Relaxed crystal structures

Ca4B6O13 (I-43m), relaxed in r2SCAN:
{"group": "I-43m", "cell": {"a": 7.893}, "sites": [["Ca", "8c", 0.1652, 0.1652, 0.1652], ["B", "12d", 0.25, 0.5, 0], ["O", "24g", 0.1499, 0.1499, 0.4511], ["O", "2a", 0, 0, 0]]}

CaAl4O7 (C2/c), relaxed in PBEsol:
{"group": "C2/c", "cell": {"a": 12.882, "b": 8.902, "c": 5.44, "beta": 106.88}, "sites": [["Ca", "4e", 0, 0.8082, 0.25], ["Al", "8f", 0.163, 0.0863, 0.3062], ["Al", "8f", 0.1193, 0.4405, 0.2359], ["O", "4e", 0, 0.5341, 0.25], ["O", "8f", 0.1146, 0.0545, 0.5717], ["O", "8f", 0.1175, 0.2538, 0.1452], ["O", "8f", 0.1928, 0.4433, 0.5754]]}
